Relaxed structures from a DFT study of gaseous NbFCl; name: chlorofluoroniobium

They can include metastable forms and fragments. An ion may have rearranged or come apart. Learned potentials proposed many of the starting structures.

The neutral form of NbFCl (1 Cl, 1 F and 1 Nb atoms, quartet), relaxed in ωB97X-D3(BJ):
3
pbc="F F F"
Nb -0.241 0.061 -0.174
F -1.12 -1.582 -0.431
Cl 1.36 1.521 0.605

The cation of NbFCl (1 Cl, 1 F and 1 Nb atoms, charge +1, triplet), relaxed in ωB97X-D3(BJ):
3
pbc="F F F"
Nb -0.376 0.246 -0.264
F -1.027 -1.433 -0.406
Cl 1.402 1.187 0.67

The anion of NbFCl (1 Cl, 1 F and 1 Nb atoms, charge -1, triplet), relaxed in ωB97X-D3(BJ):
3
pbc="F F F"
Nb -0.095 -0.105 -0.043
F -1.347 -1.449 -0.603
Cl 1.443 1.554 0.646
